Relaxed structures: Zn0.75Cd0.25S0.8125Te0.1875/Zn0.625Cd0.375S0.4375Se0.5625 on GaAs(001)

Each layer is strained to the substrate's lattice, and an alloy is one quasirandom cell.

Bulk Zn0.625Cd0.375S0.4375Se0.5625, strained in its (001) plane (6 Cd, 7 S, 9 Se and 10 Zn atoms), relaxed in r2SCAN+rVV10:
32
Lattice="7.9917 0 0 0 7.9917 0 0 0 11.5423" pbc="T T T"
Zn 3.91 4.043 0.727
Cd 3.941 7.932 0.728
Zn 0.078 4.112 0.787
Zn 0.08 7.858 0.785
S 2.009 4.043 2.119
Se 5.977 4.038 2.09
S 1.9 7.955 2.228
Se 6.098 7.957 2.203
Zn 1.954 2.03 3.392
Zn 6.027 2.031 3.497
Zn 2.025 5.968 3.483
Zn 5.957 5.965 3.58
Se 3.963 1.972 4.805
S 3.966 6.007 4.769
Se 0.025 2.096 4.94
Se 0.021 5.908 4.903
Zn 0.021 4.031 6.431
Cd 4.008 4.066 6.373
Cd 3.93 7.9 6.437
Cd 0.039 7.973 6.508
Se 1.917 4.117 7.936
Se 6.101 4.136 7.944
S 2.012 7.844 8.084
Se 5.956 7.886 8.102
Cd 2.015 1.977 9.408
Cd 5.977 2.073 9.528
Zn 1.973 5.999 9.503
Zn 6.022 5.96 9.596
S 3.966 5.865 10.784
S 0.037 5.988 10.895
S 3.952 2.115 10.999
Se 0.045 1.989 11.112

A superlattice of the two layers (13 Cd, 30 S, 14 Se, 4 Te and 35 Zn atoms), relaxed in r2SCAN:
96
Lattice="7.9917 0 0 0 7.9917 0 0 0 34.0483" pbc="T T T"
Cd 4.116 4.054 0.517
Zn 7.86 4.02 0.645
Zn 3.966 7.93 0.639
Zn 7.99 7.974 0.697
S 5.962 7.886 1.936
S 2 7.981 2.004
S 6.067 4.124 2.124
Te 1.937 3.986 2.172
Cd 5.981 1.948 3.446
Zn 6.006 6.074 3.448
Zn 1.99 1.779 3.517
Zn 1.988 6.192 3.519
S 0.003 6.097 4.79
S 3.988 6.088 4.777
S 0.104 1.903 4.875
S 3.873 1.908 4.879
Zn 0.089 4.019 5.946
Zn 3.899 4.023 5.95
Zn 0.03 7.973 6.246
Zn 3.943 7.969 6.254
S 5.99 7.986 7.399
Te 5.991 3.986 7.453
S 1.97 7.984 7.648
Te 1.992 4.006 7.717
Cd 6.015 1.812 9.141
Cd 6.015 6.163 9.133
Zn 1.97 1.806 9.171
Zn 1.972 6.187 9.16
S 3.896 1.783 10.533
S 3.889 6.204 10.505
S 0.085 1.909 10.623
S 0.1 6.09 10.589
Cd 4.085 4.005 11.738
Zn 7.944 4.022 11.749
Zn 0.041 7.972 12.024
Zn 3.951 7.969 12.036
S 6.129 4.117 13.224
S 6 7.889 13.255
S 1.995 -0.001 13.404
Te 1.913 3.986 13.394
Cd 6.059 2.025 14.67
Zn 6.049 5.992 14.664
Zn 1.974 1.854 14.837
Zn 1.982 6.129 14.82
S 4.04 5.917 15.975
S 3.931 2.075 16.074
S 7.986 6.032 16.105
S 0.099 1.96 16.218
Zn 0.084 4.024 17.411
Zn 3.923 4.019 17.374
Zn 0.067 7.96 17.471
Cd 3.987 7.964 17.474
S 2.013 4.018 18.774
Se 5.991 3.995 18.757
S 1.903 7.975 18.914
Se 6.13 7.988 18.943
Zn 1.966 2.032 20.108
Zn 2.022 5.961 20.144
Zn 6.035 2.047 20.253
Zn 5.971 5.942 20.25
S 3.971 5.995 21.447
Se 3.963 1.969 21.542
Se 0.031 5.894 21.6
Se 0.044 2.091 21.675
Cd 4.009 4.076 23.096
Zn 0.026 4.032 23.162
Cd 0.046 7.95 23.236
Cd 3.937 7.872 23.159
Se 1.922 4.117 24.672
Se 6.102 4.132 24.679
S 2.02 7.836 24.83
Se 5.961 7.884 24.844
Cd 2.014 1.978 26.16
Cd 5.979 2.073 26.286
Zn 1.975 5.985 26.261
Zn 6.024 5.954 26.343
S 3.967 5.852 27.553
S 0.04 5.973 27.663
S 3.95 2.135 27.766
Se 0.049 2.008 27.883
Cd 3.911 7.937 29.018
Zn 3.91 4.044 29.083
Zn 0.077 4.116 29.149
Zn 0.083 7.86 29.08
Se 5.97 4.046 30.471
S 2.009 4.055 30.508
Se 6.085 7.946 30.464
S 1.887 7.967 30.546
Zn 1.93 2.018 31.774
Zn 6.02 1.976 31.807
Zn 2.019 6.015 31.857
Zn 5.944 6.025 31.926
Se 3.977 1.87 33.144
S 3.969 6.139 33.163
Se 7.963 2.002 33.297
Se 7.988 6.001 33.282
